Relaxed point defects in MoNb2SiTe6 (Pnma)

Each is one defect in a periodic cell, named by the atoms that it adds and removes. Nearby atoms may have rearranged, and its site needn't be the most stable one. Unless it was free, the lattice is the bulk crystal's, which may come from another functional.

One interstitial Nb atom (Mo8Nb17Si8Te48, charge -1), loosely relaxed in r2SCAN+rVV10:
81
Lattice="-12.5927 0 0 -6.2963 0 11.4065 0 14.3608 0" pbc="T T T"
Te -8.548 1.773 0.044
Te -8.492 5.434 0.012
Te -2.232 5.431 0.009
Te -10.421 12.429 0.033
Te -2.209 1.777 0.053
Nb -10.67 3.645 0.395
Nb -4.368 3.597 0.399
Si -12.169 10.569 0.677
Si -5.82 10.828 0.877
Te -1.613 8.661 1.664
Mo -7.376 3.594 1.843
Te -7.491 8.844 1.753
Te -1.17 12.475 1.753
Te -7.539 12.675 1.753
Mo -1.097 3.641 1.861
Te -5.373 1.73 2.126
Te -11.676 1.787 2.126
Te -11.672 5.535 2.118
Te -5.368 5.466 2.123
Nb -11.526 8.565 2.06
Nb -3.383 10.771 2.133
Nb -9.567 10.598 2.267
Te -8.545 1.738 3.523
Te -2.226 1.734 3.517
Te -8.503 5.468 3.523
Te -2.25 5.479 3.565
Nb -12.744 10.54 3.553
Nb -6.467 10.793 3.585
Mo -10.526 3.64 3.805
Mo -4.224 3.599 3.807
Te -4.414 8.903 3.989
Te -10.733 12.546 3.97
Te -4.369 12.692 3.961
Te -10.373 8.683 4.442
Si -15.221 10.808 4.85
Si -8.879 10.844 4.928
Nb -13.842 3.59 5.263
Nb -7.54 3.593 5.258
Te -11.675 1.768 5.603
Te -5.386 1.765 5.61
Te -11.695 5.413 5.645
Te -5.391 5.421 5.619
Te -13.527 8.93 5.824
Te -7.141 8.988 5.801
Te -13.555 12.593 5.825
Te -7.178 12.665 5.788
Nb -5.021 10.828 6.131
Nb -11.392 10.768 6.175
Si -9.945 3.586 6.531
Si -3.654 3.59 6.53
Te -14.496 1.695 7.413
Te -8.195 1.694 7.413
Te -14.493 5.475 7.426
Te -8.203 5.484 7.413
Mo -14.667 10.774 7.641
Mo -8.362 10.802 7.58
Nb -12.416 3.579 7.814
Nb -6.118 3.59 7.806
Te -16.659 8.881 7.756
Te -10.361 8.945 7.925
Te -16.643 12.668 7.895
Te -10.385 12.677 7.857
Nb -15.555 3.594 9.249
Nb -9.254 3.587 9.245
Te -7.24 8.867 9.212
Te -13.486 8.903 9.275
Te -7.214 12.625 9.29
Te -13.557 12.663 9.334
Mo -17.815 10.724 9.473
Te -17.633 5.486 9.625
Te -11.34 5.468 9.64
Mo -11.539 10.82 9.552
Te -17.637 1.718 9.661
Te -11.329 1.698 9.653
Si -13.074 3.576 10.54
Si -6.785 3.606 10.527
Nb -8.281 10.721 10.939
Te -16.558 8.778 11.046
Nb -14.494 10.732 11.026
Te -10.473 8.952 11.316
Te -10.352 12.623 11.368

One interstitial Nb atom (Mo8Nb17Si8Te48, charge +2, atomic moments summing to 2.5 μB), loosely relaxed in r2SCAN+rVV10:
81
Lattice="-12.5927 0 0 -6.2963 0 11.4065 0 14.3608 0" pbc="T T T"
Te -8.548 1.819 0.007
Te -2.273 1.782 0.024
Te -2.264 5.44 0.032
Te -8.586 5.465 0.027
Nb -10.722 3.607 0.399
Nb -4.415 3.63 0.375
Si -5.768 10.675 0.892
Si -12.068 10.797 0.867
Mo -7.451 3.643 1.85
Mo -1.13 3.602 1.845
Te -7.53 8.872 1.795
Te -1.204 8.913 1.768
Te -7.525 12.62 1.846
Te -1.205 12.676 1.768
Te -11.714 1.734 2.125
Te -5.449 1.774 2.13
Te -11.719 5.477 2.117
Te -5.414 5.477 2.131
Nb -9.61 10.774 2.171
Nb -3.283 10.787 2.184
Te -8.576 1.746 3.517
Te -2.257 1.727 3.524
Te -8.576 5.497 3.533
Te -2.27 5.483 3.51
Nb -12.728 10.795 3.607
Nb -6.418 10.765 3.624
Mo -10.564 3.612 3.794
Mo -4.251 3.599 3.805
Te -10.661 8.893 4.004
Te -4.339 8.889 4.011
Te -10.651 12.679 4.008
Te -4.357 12.677 4.006
Si -15.198 10.795 4.893
Si -8.9 10.781 4.908
Nb -13.87 3.613 5.243
Nb -7.573 3.61 5.247
Te -11.722 1.786 5.608
Te -5.425 1.778 5.623
Te -11.726 5.45 5.597
Te -5.422 5.431 5.604
Te -13.469 8.969 5.803
Te -7.165 8.952 5.81
Te -13.465 12.623 5.786
Te -7.168 12.614 5.8
Nb -11.317 10.789 6.162
Nb -5.02 10.788 6.165
Si -9.99 3.621 6.5
Si -3.692 3.606 6.514
Te -14.534 1.724 7.402
Te -8.242 1.724 7.402
Te -14.551 5.514 7.395
Te -8.229 5.508 7.403
Mo -14.639 10.801 7.602
Mo -8.325 10.788 7.615
Nb -12.473 3.637 7.784
Nb -6.162 3.607 7.801
Te -16.619 8.917 7.898
Te -10.312 8.902 7.876
Te -16.632 12.675 7.884
Te -10.312 12.655 7.89
Nb -15.608 3.615 9.223
Nb -9.28 3.628 9.238
Te -13.476 8.922 9.275
Te -7.169 8.923 9.293
Te -13.441 12.623 9.277
Te -7.173 12.667 9.282
Te -17.686 1.725 9.638
Te -11.365 1.783 9.561
Te -17.688 5.49 9.64
Te -11.361 5.529 9.612
Mo -17.758 10.799 9.564
Mo -11.439 10.756 9.557
Si -6.822 3.605 10.54
Si -13.123 3.725 10.515
Nb -14.475 10.769 11.032
Nb -8.168 10.795 11.008
Nb -12.594 0.018 11.405
Te -10.304 8.935 11.38
Te -16.627 8.959 11.377
Te -16.616 12.62 11.384
Te -10.343 12.581 11.398

One interstitial Nb atom (Mo8Nb17Si8Te48, charge +4, atomic moments summing to 0.8 μB), loosely relaxed in r2SCAN+rVV10:
81
Lattice="-12.5927 0 0 -6.2963 0 11.4065 0 14.3608 0" pbc="T T T"
Nb -6.231 0.074 0.033
Te -2.25 1.763 0.015
Te -2.284 5.41 0.03
Te -8.572 5.478 0.022
Te -4.051 12.584 0.004
Nb -10.709 3.612 0.396
Nb -4.433 3.554 0.357
Si -5.768 10.664 0.89
Si -12.078 10.79 0.871
Mo -7.468 3.637 1.848
Mo -1.135 3.6 1.842
Te -7.541 8.882 1.789
Te -1.213 8.904 1.766
Te -7.515 12.655 1.846
Te -1.213 12.667 1.778
Te -11.712 1.744 2.123
Te -5.407 5.446 2.104
Te -11.722 5.487 2.104
Te -5.488 1.759 2.164
Nb -9.609 10.792 2.176
Nb -3.287 10.778 2.193
Te -2.25 1.727 3.525
Te -8.593 1.753 3.522
Te -8.574 5.509 3.522
Te -2.274 5.486 3.501
Nb -12.739 10.783 3.609
Nb -6.43 10.77 3.621
Mo -10.565 3.629 3.791
Mo -4.249 3.591 3.802
Te -10.668 8.894 3.997
Te -4.354 8.889 4.014
Te -10.665 12.67 4.019
Te -4.361 12.673 4.015
Si -15.206 10.791 4.905
Si -8.909 10.776 4.917
Nb -13.856 3.622 5.236
Nb -7.556 3.625 5.235
Te -11.713 1.794 5.596
Te -5.411 1.785 5.634
Te -5.407 5.443 5.595
Te -11.719 5.463 5.601
Te -7.173 8.941 5.804
Te -13.486 8.963 5.813
Te -13.476 12.62 5.788
Te -7.179 12.609 5.806
Nb -11.336 10.777 6.167
Nb -5.036 10.781 6.169
Si -9.982 3.631 6.485
Si -3.68 3.618 6.508
Te -14.533 1.729 7.39
Te -8.22 1.731 7.38
Te -14.539 5.516 7.394
Te -8.226 5.51 7.405
Mo -14.631 10.811 7.616
Mo -8.324 10.773 7.615
Nb -12.463 3.632 7.781
Nb -6.154 3.624 7.798
Te -16.612 8.917 7.9
Te -10.319 8.897 7.884
Te -10.307 12.642 7.887
Te -16.635 12.669 7.886
Nb -15.601 3.621 9.217
Nb -9.277 3.602 9.225
Te -13.482 8.938 9.295
Te -7.171 8.914 9.301
Te -13.415 12.662 9.297
Te -7.175 12.651 9.283
Te -11.353 1.742 9.522
Te -17.677 1.736 9.629
Te -17.68 5.499 9.644
Te -11.349 5.514 9.62
Mo -17.754 10.793 9.564
Mo -11.435 10.763 9.565
Si -6.812 3.611 10.534
Si -13.138 3.737 10.514
Nb -14.482 10.807 11.038
Nb -8.182 10.789 11.013
Te -14.839 1.802 11.401
Te -10.316 8.926 11.384
Te -16.625 8.97 11.384
Te -16.64 12.628 11.388

One interstitial Mo atom (Mo9Nb16Si8Te48, charge +2), loosely relaxed in r2SCAN+rVV10:
81
Lattice="-12.5927 0 0 -6.2963 0 11.4065 0 14.3608 0" pbc="T T T"
Te -2.254 5.448 0.014
Te -8.505 5.452 0.026
Te -10.407 12.488 0.025
Te -8.561 1.8 0.06
Te -2.221 1.808 0.067
Nb -4.382 3.618 0.414
Nb -10.677 3.681 0.411
Si -12.15 10.643 0.671
Si -5.82 10.841 0.866
Te -1.547 8.702 1.655
Te -7.489 8.864 1.745
Te -1.171 12.507 1.774
Te -7.536 12.683 1.755
Mo -7.399 3.625 1.863
Mo -1.094 3.685 1.862
Te -11.684 1.821 2.143
Te -5.381 5.487 2.142
Te -11.663 5.599 2.135
Mo -11.502 8.695 2.053
Te -5.389 1.756 2.151
Nb -9.574 10.632 2.234
Nb -3.366 10.775 2.157
Te -8.559 1.769 3.539
Te -2.228 1.775 3.516
Te -8.506 5.503 3.539
Te -2.26 5.506 3.566
Nb -12.75 10.573 3.59
Nb -6.47 10.796 3.589
Mo -4.241 3.625 3.827
Mo -10.54 3.678 3.822
Te -4.419 8.899 3.995
Te -10.721 12.561 3.971
Te -4.374 12.692 3.977
Te -10.437 8.699 4.426
Si -15.235 10.795 4.904
Si -8.88 10.856 4.943
Nb -13.842 3.622 5.275
Nb -7.542 3.623 5.272
Te -11.69 1.796 5.608
Te -5.398 1.789 5.627
Te -5.399 5.445 5.644
Te -11.709 5.446 5.664
Te -13.536 8.923 5.833
Te -7.168 8.981 5.803
Te -13.535 12.603 5.811
Te -7.186 12.664 5.797
Nb -5.047 10.815 6.14
Nb -11.393 10.773 6.18
Si -9.961 3.612 6.535
Si -3.666 3.61 6.535
Te -14.51 1.719 7.424
Te -8.214 1.724 7.424
Te -14.508 5.495 7.44
Te -8.221 5.503 7.426
Mo -14.692 10.786 7.617
Mo -8.361 10.806 7.589
Nb -12.43 3.602 7.828
Nb -6.135 3.614 7.825
Te -16.661 8.868 7.78
Te -10.359 8.937 7.934
Te -16.662 12.677 7.895
Te -10.384 12.674 7.883
Te -7.237 8.883 9.222
Nb -15.58 3.616 9.259
Nb -9.284 3.611 9.254
Te -13.495 8.92 9.27
Te -7.217 12.632 9.297
Te -13.552 12.673 9.315
Mo -17.798 10.735 9.494
Te -17.651 5.504 9.64
Mo -11.529 10.817 9.57
Te -17.655 1.743 9.68
Te -11.351 1.722 9.669
Te -11.365 5.484 9.658
Si -13.088 3.593 10.561
Si -6.795 3.628 10.55
Nb -8.282 10.73 10.967
Nb -14.502 10.752 11.022
Te -16.567 8.795 11.064
Te -10.464 8.949 11.342
Te -10.35 12.635 11.389

One interstitial Mo atom (Mo9Nb16Si8Te48, charge +4), loosely relaxed in r2SCAN+rVV10:
81
Lattice="-12.5927 0 0 -6.2963 0 11.4065 0 14.3608 0" pbc="T T T"
Te -8.539 1.668 0.009
Te -8.593 5.302 0.044
Te -2.27 5.36 0.04
Te -10.429 12.663 0.006
Mo -12.473 0.3 0.171
Nb -10.746 3.412 0.367
Nb -4.41 3.491 0.404
Si -12.071 10.699 0.883
Si -5.783 10.831 0.863
Mo -1.129 3.439 1.778
Mo -7.428 3.501 1.843
Te -1.238 8.92 1.787
Te -7.508 8.953 1.754
Te -7.527 12.703 1.762
Te -1.153 12.698 1.756
Te -5.421 1.64 2.134
Te -11.702 5.316 2.1
Te -5.417 5.381 2.11
Nb -9.597 10.828 2.182
Nb -3.3 10.85 2.16
Te -11.692 1.643 2.276
Te -2.303 1.639 3.52
Te -2.26 5.348 3.463
Te -8.559 5.415 3.499
Te -8.514 1.634 3.553
Nb -12.714 10.823 3.607
Nb -6.438 10.839 3.6
Mo -10.517 3.504 3.843
Mo -4.285 3.517 3.803
Te -10.646 8.924 4.006
Te -4.36 8.942 3.981
Te -10.653 12.713 3.998
Te -4.36 12.713 3.999
Si -15.194 10.818 4.899
Si -8.896 10.817 4.897
Nb -13.848 3.515 5.235
Nb -7.549 3.55 5.242
Te -5.419 1.715 5.622
Te -11.721 5.368 5.587
Te -5.406 5.389 5.597
Te -11.695 1.709 5.686
Te -13.46 8.996 5.803
Te -7.174 9.008 5.818
Te -13.466 12.653 5.792
Te -7.167 12.658 5.797
Nb -11.317 10.841 6.156
Nb -5.025 10.836 6.158
Si -9.968 3.573 6.522
Si -3.689 3.561 6.496
Te -14.523 1.657 7.379
Te -8.235 1.663 7.386
Te -14.532 5.436 7.396
Te -8.235 5.459 7.402
Mo -14.621 10.833 7.605
Mo -8.313 10.866 7.627
Nb -12.458 3.553 7.808
Nb -6.168 3.561 7.795
Te -16.614 8.951 7.881
Te -10.31 8.977 7.896
Te -16.617 12.693 7.897
Te -10.318 12.707 7.891
Nb -15.572 3.505 9.225
Nb -9.298 3.533 9.208
Te -13.471 8.969 9.293
Te -7.178 8.956 9.28
Te -13.471 12.705 9.27
Te -7.106 12.747 9.392
Te -17.667 1.658 9.532
Te -11.392 1.661 9.615
Te -17.647 5.437 9.646
Mo -17.758 10.809 9.568
Mo -11.459 10.846 9.565
Te -11.383 5.42 9.667
Si -13.11 3.526 10.537
Si -6.835 3.628 10.499
Nb -8.19 10.815 11.013
Nb -14.485 10.855 10.995
Te -8.558 1.653 11.305
Te -16.603 8.979 11.368
Te -10.34 9.002 11.378
Te -10.322 12.66 11.38

One interstitial Mo atom (Mo9Nb16Si8Te48, charge -2), relaxed in r2SCAN+rVV10:
81
Lattice="-12.5927 0 0 -6.2963 0 11.4065 0 14.3608 0" pbc="T T T"
Te -8.419 1.774 0.023
Te -2.206 1.827 0.023
Nb -10.772 3.657 0.349
Nb -4.295 3.697 0.356
Si -5.81 10.749 0.848
Si -12.1 10.755 0.857
Mo -7.037 3.814 1.674
Te -1.261 8.864 1.742
Te -7.545 8.861 1.757
Te -7.525 12.642 1.753
Te -1.255 12.637 1.758
Mo -1.114 3.668 1.859
Te -5.339 1.791 2.05
Te -11.773 5.593 2.082
Te -5.201 5.695 2.086
Te -11.714 1.757 2.168
Nb -3.331 10.749 2.153
Nb -9.612 10.756 2.153
Mo -9.098 2.777 2.515
Te -2.242 1.791 3.543
Te -8.577 5.33 3.48
Te -2.237 5.519 3.556
Nb -12.776 10.728 3.582
Nb -6.469 10.751 3.595
Mo -4.234 3.641 3.709
Mo -10.856 3.776 3.93
Te -8.303 0.81 4.001
Te -10.676 8.857 3.981
Te -4.384 8.859 3.99
Te -10.731 12.629 3.966
Te -4.396 12.644 3.984
Si -15.234 10.753 4.873
Si -8.935 10.768 4.883
Nb -7.642 3.37 5.159
Nb -13.893 3.668 5.317
Te -5.501 5.351 5.535
Te -5.343 1.755 5.588
Te -11.775 1.791 5.667
Te -11.794 5.604 5.779
Te -13.509 8.919 5.778
Te -7.199 8.927 5.785
Te -7.161 12.533 5.847
Te -13.498 12.581 5.776
Nb -11.352 10.745 6.133
Nb -5.031 10.732 6.149
Si -10.027 3.61 6.435
Si -3.709 3.614 6.502
Te -8.233 5.44 7.296
Te -14.551 1.737 7.449
Te -8.24 1.688 7.463
Te -14.59 5.532 7.455
Mo -8.362 10.739 7.608
Mo -14.648 10.754 7.59
Nb -6.179 3.567 7.761
Nb -12.471 3.656 7.842
Te -16.639 8.875 7.886
Te -10.353 8.874 7.863
Te -16.646 12.617 7.877
Te -10.355 12.622 7.862
Nb -15.63 3.628 9.248
Nb -9.263 3.642 9.2
Te -13.5 8.881 9.264
Te -7.21 8.878 9.277
Te -13.5 12.619 9.273
Te -7.21 12.618 9.281
Mo -11.492 10.747 9.535
Te -11.345 1.77 9.639
Te -17.691 5.527 9.557
Te -11.317 5.559 9.596
Mo -17.795 10.751 9.557
Te -17.653 1.722 9.667
Si -6.814 3.639 10.491
Si -13.036 3.71 10.514
Nb -14.502 10.739 10.997
Nb -8.214 10.753 11.003
Te -14.861 5.499 11.344
Te -8.467 5.493 11.387
Te -16.658 8.921 11.372
Te -10.359 8.929 11.356
Te -16.643 12.581 11.37
Te -10.364 12.581 11.36

One interstitial Mo atom (Mo9Nb16Si8Te48, charge +1, atomic moments summing to 0.8 μB), loosely relaxed in r2SCAN+rVV10:
81
Lattice="-12.5927 0 0 -6.2963 0 11.4065 0 14.3608 0" pbc="T T T"
Te -8.5 5.47 0.021
Te -2.255 5.467 0.013
Te -10.405 12.451 0.034
Te -8.56 1.82 0.058
Te -2.222 1.827 0.066
Nb -4.384 3.634 0.41
Nb -10.681 3.701 0.408
Si -12.162 10.618 0.669
Si -5.815 10.835 0.871
Te -1.634 8.665 1.736
Te -7.45 8.848 1.761
Te -1.186 12.49 1.773
Te -7.55 12.663 1.771
Mo -7.393 3.643 1.859
Mo -1.097 3.704 1.864
Mo -11.616 8.678 2.031
Te -11.687 1.845 2.142
Te -5.389 1.77 2.146
Te -5.376 5.504 2.139
Te -11.674 5.621 2.123
Nb -3.387 10.773 2.149
Nb -9.555 10.578 2.24
Te -8.562 1.792 3.531
Te -2.231 1.791 3.518
Te -8.504 5.525 3.532
Te -2.261 5.521 3.575
Nb -12.765 10.542 3.581
Nb -6.461 10.788 3.605
Mo -4.243 3.641 3.826
Mo -10.539 3.703 3.814
Te -4.414 8.897 4.011
Te -10.72 12.526 3.956
Te -4.372 12.684 3.99
Te -10.396 8.678 4.355
Si -15.231 10.783 4.898
Si -8.879 10.82 4.925
Nb -13.846 3.638 5.276
Nb -7.546 3.644 5.269
Te -11.691 1.819 5.604
Te -5.404 1.806 5.623
Te -5.399 5.463 5.642
Te -11.709 5.465 5.659
Te -13.528 8.907 5.832
Te -7.16 8.966 5.809
Te -13.53 12.581 5.821
Te -7.185 12.643 5.807
Nb -11.389 10.74 6.165
Nb -5.042 10.804 6.153
Si -9.961 3.634 6.533
Si -3.668 3.624 6.535
Te -14.51 1.735 7.425
Te -8.213 1.742 7.422
Te -14.511 5.511 7.438
Te -8.221 5.525 7.424
Mo -14.684 10.767 7.631
Mo -8.354 10.781 7.594
Nb -12.43 3.621 7.825
Nb -6.138 3.633 7.821
Te -16.659 8.857 7.799
Te -10.355 8.916 7.918
Te -16.651 12.66 7.907
Te -10.377 12.655 7.851
Te -7.233 8.863 9.249
Nb -15.579 3.635 9.258
Nb -9.281 3.629 9.253
Te -13.482 8.907 9.27
Te -7.211 12.613 9.299
Te -13.547 12.656 9.323
Mo -17.786 10.717 9.501
Te -17.652 5.522 9.633
Mo -11.523 10.807 9.551
Te -11.346 1.736 9.662
Te -17.654 1.762 9.676
Te -11.363 5.501 9.654
Si -6.797 3.65 10.547
Si -13.087 3.609 10.555
Nb -14.485 10.731 11.031
Nb -8.282 10.722 10.972
Te -16.521 8.786 11.128
Te -10.464 8.953 11.325
Te -10.354 12.627 11.37

One interstitial Mo atom (Mo9Nb16Si8Te48, charge -1, atomic moments summing to 0.8 μB), loosely relaxed in r2SCAN+rVV10:
81
Lattice="-12.5927 0 0 -6.2963 0 11.4065 0 14.3608 0" pbc="T T T"
Te -8.459 1.816 0.027
Te -2.216 1.83 0.03
Nb -10.809 3.673 0.362
Nb -4.308 3.699 0.358
Si -5.805 10.743 0.86
Si -12.1 10.75 0.866
Mo -7.075 3.825 1.672
Te -7.54 8.858 1.766
Te -1.263 8.867 1.75
Te -7.525 12.629 1.76
Te -1.254 12.628 1.767
Mo -1.098 3.681 1.864
Te -11.785 5.655 2.016
Te -11.71 1.709 2.089
Te -5.36 1.806 2.06
Te -5.216 5.69 2.086
Nb -9.61 10.746 2.164
Nb -3.329 10.745 2.163
Mo -9.066 2.675 2.572
Te -8.596 5.346 3.431
Te -2.243 1.789 3.538
Te -2.239 5.539 3.551
Nb -12.775 10.723 3.593
Nb -6.465 10.741 3.607
Mo -4.228 3.652 3.727
Mo -10.89 3.797 3.761
Te -10.675 8.854 3.994
Te -4.379 8.854 3.998
Te -10.731 12.616 3.976
Te -4.392 12.635 3.997
Te -8.317 0.779 4.085
Si -15.23 10.744 4.883
Si -8.929 10.757 4.894
Nb -7.643 3.419 5.148
Nb -13.899 3.675 5.291
Te -5.506 5.373 5.531
Te -11.755 1.832 5.601
Te -5.363 1.777 5.575
Te -11.747 5.559 5.738
Te -13.498 8.917 5.791
Te -7.197 8.914 5.793
Te -13.497 12.571 5.79
Te -7.144 12.511 5.871
Nb -11.348 10.742 6.145
Nb -5.024 10.714 6.161
Si -10.02 3.608 6.448
Si -3.704 3.629 6.493
Te -8.232 5.462 7.299
Te -14.541 1.752 7.434
Te -14.574 5.534 7.439
Te -8.223 1.695 7.464
Mo -14.645 10.742 7.605
Mo -8.359 10.728 7.62
Nb -6.172 3.583 7.752
Nb -12.468 3.66 7.826
Te -16.637 8.86 7.903
Te -10.354 8.869 7.876
Te -16.645 12.606 7.886
Te -10.348 12.617 7.874
Nb -15.63 3.645 9.242
Nb -9.26 3.648 9.202
Te -13.497 8.874 9.279
Te -7.209 8.87 9.29
Te -13.501 12.614 9.282
Te -7.206 12.61 9.291
Mo -11.493 10.746 9.546
Te -17.654 1.739 9.643
Te -11.349 1.776 9.628
Te -17.69 5.519 9.561
Te -11.313 5.565 9.585
Mo -17.791 10.743 9.567
Si -6.825 3.629 10.492
Si -13.036 3.728 10.498
Nb -14.502 10.736 11.007
Nb -8.213 10.748 11.011
Te -14.86 5.522 11.338
Te -8.48 5.493 11.39
Te -16.656 8.92 11.383
Te -10.358 8.925 11.364
Te -16.642 12.575 11.377
Te -10.361 12.577 11.369

One interstitial Si atom (Mo8Nb16Si9Te48, charge -2), loosely relaxed in r2SCAN+rVV10:
81
Lattice="-12.5927 0 0 -6.2963 0 11.4065 0 14.3608 0" pbc="T T T"
Te -2.273 1.675 0.012
Te -2.291 5.328 0.035
Te -4.028 12.669 0.006
Te -8.583 1.69 0.054
Te -8.566 5.333 0.057
Nb -10.732 3.511 0.404
Nb -4.435 3.494 0.401
Si -12.062 10.826 0.845
Si -5.782 10.822 0.861
Te -7.533 8.946 1.746
Te -1.204 8.932 1.742
Te -7.495 12.721 1.722
Te -1.215 12.699 1.74
Mo -1.171 3.47 1.837
Mo -7.441 3.491 1.882
Te -11.732 1.596 2.073
Te -5.435 1.628 2.124
Te -5.439 5.368 2.134
Nb -9.586 10.882 2.12
Te -11.731 5.31 2.226
Nb -3.285 10.813 2.158
Te -2.339 1.546 3.445
Te -8.517 1.555 3.535
Te -8.63 5.337 3.573
Te -2.248 5.307 3.575
Nb -12.726 10.842 3.577
Nb -6.447 10.828 3.575
Mo -10.53 3.362 3.787
Mo -4.294 3.484 3.796
Te -10.628 9 3.923
Te -4.372 8.92 3.98
Te -10.653 12.746 3.963
Te -4.36 12.693 3.98
Si -15.195 10.823 4.874
Si -8.905 10.856 4.869
Nb -13.948 3.316 5.232
Nb -7.596 3.471 5.272
Si -11.842 4.638 5.478
Te -11.73 1.531 5.594
Te -5.426 1.677 5.629
Te -5.441 5.316 5.621
Te -13.454 9.015 5.767
Te -7.204 9.009 5.783
Te -13.485 12.674 5.762
Te -7.155 12.68 5.754
Nb -5.034 10.819 6.133
Nb -11.309 10.885 6.133
Te -11.178 6.772 6.275
Si -10.057 3.473 6.513
Si -3.697 3.496 6.543
Te -8.235 1.614 7.425
Te -14.431 5.312 7.355
Te -8.246 5.36 7.431
Te -14.586 1.551 7.452
Mo -14.641 10.845 7.565
Mo -8.274 10.91 7.598
Nb -12.453 3.347 7.801
Nb -6.159 3.492 7.831
Te -16.609 8.947 7.859
Te -16.635 12.698 7.854
Te -10.32 12.75 7.893
Te -10.26 9.138 7.98
Nb -15.599 3.504 9.256
Nb -9.33 3.478 9.25
Te -13.459 8.984 9.252
Te -7.164 8.98 9.253
Te -13.502 12.721 9.254
Te -7.157 12.731 9.298
Mo -17.761 10.828 9.534
Te -11.406 5.35 9.577
Te -17.664 5.407 9.647
Mo -11.483 10.898 9.601
Te -17.675 1.635 9.669
Te -11.39 1.574 9.702
Si -6.836 3.52 10.534
Si -13.129 3.501 10.554
Nb -14.481 10.842 10.982
Nb -8.182 10.833 10.995
Te -16.633 12.664 11.341
Te -16.624 9.002 11.351
Te -10.337 9 11.379

One interstitial Si atom (Mo8Nb16Si9Te48, charge -1, atomic moments summing to 0.8 μB), loosely relaxed in r2SCAN+rVV10:
81
Lattice="-12.5927 0 0 -6.2963 0 11.4065 0 14.3608 0" pbc="T T T"
Te -8.572 1.672 0.035
Te -2.277 1.659 0
Te -8.567 5.317 0.046
Te -2.28 5.307 0.041
Te -4.032 12.682 0.012
Nb -10.724 3.485 0.393
Nb -4.427 3.477 0.395
Si -12.066 10.833 0.857
Si -5.785 10.836 0.871
Te -7.506 12.72 1.748
Te -1.213 12.712 1.749
Mo -1.148 3.442 1.829
Te -7.525 8.95 1.759
Te -1.212 8.95 1.755
Mo -7.434 3.472 1.867
Te -11.72 1.563 2.06
Te -5.429 1.609 2.11
Te -5.429 5.345 2.127
Nb -9.583 10.861 2.143
Te -11.726 5.304 2.191
Nb -3.286 10.834 2.166
Te -2.329 1.531 3.445
Te -8.509 1.545 3.529
Te -8.613 5.325 3.544
Te -2.251 5.286 3.552
Nb -6.442 10.837 3.587
Nb -12.735 10.857 3.587
Mo -10.524 3.354 3.752
Mo -4.292 3.461 3.791
Te -4.366 8.938 3.991
Te -10.656 8.993 3.954
Te -10.65 12.733 3.976
Te -4.364 12.714 3.985
Si -15.208 10.847 4.88
Si -8.899 10.856 4.885
Nb -13.957 3.316 5.233
Nb -7.59 3.462 5.258
Si -11.881 4.667 5.339
Te -11.727 1.55 5.591
Te -5.43 1.655 5.621
Te -5.437 5.298 5.608
Te -13.475 9.043 5.778
Te -7.188 9.019 5.795
Te -13.478 12.677 5.778
Te -7.162 12.69 5.76
Nb -5.032 10.839 6.142
Nb -11.312 10.884 6.145
Te -11.199 6.712 6.359
Si -10.046 3.503 6.462
Si -3.708 3.477 6.537
Te -14.465 5.318 7.341
Te -8.256 1.616 7.41
Te -8.222 5.353 7.429
Te -14.562 1.557 7.453
Mo -14.642 10.858 7.585
Mo -8.273 10.915 7.604
Nb -12.455 3.4 7.777
Nb -6.158 3.468 7.815
Te -16.619 8.969 7.877
Te -16.639 12.714 7.869
Te -10.324 12.746 7.901
Te -10.261 9.147 7.992
Nb -15.599 3.49 9.243
Nb -9.314 3.484 9.242
Te -13.467 8.996 9.267
Te -7.166 8.995 9.269
Te -13.507 12.73 9.277
Te -7.164 12.743 9.304
Te -17.666 5.383 9.635
Te -11.395 5.353 9.607
Mo -17.765 10.846 9.553
Mo -11.491 10.907 9.611
Te -17.674 1.616 9.651
Te -11.388 1.597 9.662
Si -13.127 3.495 10.543
Si -6.827 3.499 10.531
Nb -14.484 10.848 11.001
Nb -8.184 10.851 11.005
Te -16.625 9.009 11.364
Te -10.336 9.022 11.39
Te -16.63 12.667 11.367
